Relaxed surfaces of SnTe2O6 (P21/c)

Miller indices refer to the conventional cell with roughly a = 4.9 Å, b = 8.6 Å, c = 7.1 Å, beta = 109.6°. A slab's termination, or an adsorbate's site, needn't be the most stable one. Unless it was free, the lattice is the bulk crystal's, which may come from another functional.

A (001) slab (24 O, 4 Sn and 8 Te atoms), relaxed in r2SCAN+rVV10:
36
Lattice="4.8853 0 0 0 8.667 0 0 0 28.6613" pbc="T T F"
Te 2.132 7.355 7.174
O 0.723 8.583 7.534
O 1.294 5.867 7.76
O 3.15 7.672 8.747
Sn 4.826 8.551 9.399
O 1.306 1.33 9.83
Te 1.455 5.416 10.462
O 0.846 7.217 10.548
O 3.807 0.574 10.991
O 4.691 4.735 10.987
O 2.599 3.045 11.442
Te 2.132 1.243 11.513
O 2.262 5.695 12.164
Sn 3.646 4.282 12.693
O 0.133 2.838 13.192
Te 0.343 7.314 13.792
O 4.649 5.532 13.952
O 3.607 8.106 14.275
O 2.601 3.773 14.387
O 1.559 1.199 14.709
Te 0.979 2.98 14.87
O 1.189 7.172 15.47
Sn 2.562 8.616 15.969
O 3.946 1.361 16.497
Te 4.076 5.576 17.149
O 3.609 7.378 17.219
O 1.517 0.402 17.674
O 2.401 4.907 17.67
O 0.476 2.884 18.113
Te 4.753 1.082 18.199
O 0.016 5.663 18.832
Sn 1.382 4.218 19.262
O 3.058 3.339 19.915
O 0.029 1.534 20.901
O 0.6 4.25 21.127
Te 4.076 3.022 21.487

A (011) slab (24 O, 4 Sn and 8 Te atoms), relaxed in r2SCAN+rVV10 with the first 14 atoms held:
36
Lattice="4.8853 0 0 2.5102 10.9356 0 0 0 26.5869" pbc="T T F"
O 3.467 5.465 11.112
Te 2.22 9.197 11.622
O 3.875 8.334 11.681
O 2.606 0.596 11.89
O 5.063 2.021 12.331
O 5.856 6.624 12.425
Te 3.408 1.744 13.15
Te 1.478 5.125 13.437
O 3.914 0.245 14.162
O 4.708 4.848 14.256
O 2.28 6.273 14.697
O 3.52 9.47 14.906
Te 5.175 8.608 14.965
O 1.418 1.404 15.475
O 2.566 3.046 7.789
Te 3.545 1.512 8.084
O 2.252 0.614 9.078
O 4.628 2.266 9.435
O 5.802 5.472 9.527
Te 2.621 4.593 9.555
O 6.306 8.199 10.211
O 2.701 10.552 10.461
Sn 1.16 1.393 10.616
O 2.119 3.229 10.74
Sn 4.899 6.828 10.744
Sn 4.871 0.041 15.843
O 2.766 3.64 15.847
Sn 3.725 5.476 15.971
O 4.694 7.252 16.126
O 5.975 9.606 16.376
Te 2.265 2.276 17.032
O 3.968 1.398 17.06
O 5.143 4.603 17.152
O 2.633 6.255 17.509
Te 1.34 5.357 18.503
O 2.32 3.823 18.798

A (10-2) slab (48 O, 8 Sn and 16 Te atoms), relaxed in r2SCAN+rVV10:
72
Lattice="8.667 0 0 0 9.958 0 0 0 26.7453" pbc="T T F"
O 0.161 4.284 7.493
O 4.173 9.263 7.493
O 1.145 1.479 7.867
O 3.188 6.458 7.867
O 2.939 3.576 8.037
O 1.395 8.555 8.037
O 7.091 1.156 8.126
O 5.91 6.135 8.126
Te 5.257 1.55 8.178
Te 7.744 6.529 8.178
Te 1.136 3.243 8.626
Sn 4.335 4.943 8.561
Te 3.198 8.222 8.626
Sn 8.665 9.922 8.561
O 5.591 3.369 8.761
O 7.41 8.348 8.761
O 4.997 0.883 9.909
O 8.003 5.862 9.909
O 0.231 0.442 10.51
O 4.102 5.421 10.51
O 3.029 2.847 11.164
O 1.304 7.826 11.164
O 1.447 4.965 11.386
O 2.886 9.944 11.386
Te 7.444 3.203 11.594
Te 5.556 8.182 11.594
Sn 4.322 1.385 11.763
Sn 0.012 6.364 11.763
Te 3.19 4.559 11.918
Te 1.144 9.538 11.918
O 5.653 2.917 12.051
O 7.347 7.896 12.051
O 7.402 4.894 12.416
O 5.599 9.873 12.416
O 8.184 2.237 13.015
O 4.817 7.216 13.015
O 3.85 1.816 13.73
O 0.483 6.795 13.73
O 1.265 4.138 14.329
O 3.068 9.117 14.329
O 1.32 1.136 14.694
O 3.014 6.115 14.694
Te 5.477 4.472 14.827
Te 7.523 9.451 14.827
Sn 8.655 2.668 14.982
Sn 4.345 7.647 14.982
Te 3.111 0.85 15.152
Te 1.223 5.829 15.152
O 7.22 4.066 15.359
O 5.781 9.045 15.359
O 7.363 1.205 15.581
O 5.638 6.184 15.581
O 4.565 3.611 16.236
O 8.436 8.59 16.236
O 0.664 3.169 16.836
O 3.67 8.148 16.836
O 1.257 0.684 17.984
O 3.076 5.663 17.984
Te 5.469 0.81 18.119
Te 7.531 5.789 18.119
Sn 4.332 4.089 18.184
Sn 0.002 9.068 18.184
Te 0.923 2.502 18.568
O 2.757 2.897 18.619
Te 3.41 7.481 18.568
O 1.576 7.876 18.619
O 7.273 0.477 18.708
O 5.728 5.456 18.708
O 5.479 2.574 18.879
O 7.522 7.553 18.879
O 8.506 4.748 19.252
O 4.494 9.727 19.252

A (100) slab (36 O, 6 Sn and 12 Te atoms), relaxed in r2SCAN+rVV10:
54
Lattice="7.0789 0 0 0 8.667 0 0 0 29.6874" pbc="T T F"
O 4.337 6.256 7.074
O 0.798 6.745 7.074
Te 5.781 5.635 7.981
Te 2.241 7.366 7.981
O 4.829 4.338 9.1
O 1.289 8.662 9.1
O 2.187 6.041 9.378
O 5.726 6.96 9.378
Sn 3.303 4.641 10.264
Sn 6.843 8.359 10.264
O 5.313 0.957 10.495
O 1.773 3.377 10.495
O 0.837 1.027 11.615
O 4.376 3.306 11.615
O 3.561 5.857 11.827
O 0.022 7.143 11.827
Te 4.18 1.476 11.92
Te 0.64 2.857 11.92
Te 4.903 5.531 13.119
Te 1.364 7.47 13.119
O 5.432 1.433 13.322
O 1.892 2.9 13.322
O 1.123 5.663 13.567
O 4.662 7.337 13.567
O 3.874 4.797 14.491
O 0.334 8.203 14.491
Sn 5.44 0 14.844
Sn 1.9 4.334 14.844
O 3.467 0.464 15.197
O 7.006 3.87 15.197
O 6.217 1.33 16.12
O 2.678 3.004 16.12
O 1.909 5.767 16.366
O 5.448 7.234 16.366
Te 2.437 1.197 16.568
Te 5.977 3.136 16.568
Te 3.161 5.81 17.768
Te 6.7 7.191 17.768
O 3.779 1.524 17.86
O 0.24 2.81 17.86
O 6.503 5.361 18.072
O 2.964 7.64 18.072
O 2.027 5.29 19.192
O 5.567 7.71 19.192
Sn 4.037 0.308 19.423
Sn 0.498 4.026 19.423
O 5.154 1.707 20.31
O 1.614 2.626 20.31
O 2.512 0.005 20.587
O 6.051 4.329 20.587
Te 1.56 1.301 21.707
Te 5.099 3.032 21.707
O 3.003 1.922 22.613
O 6.543 2.411 22.613
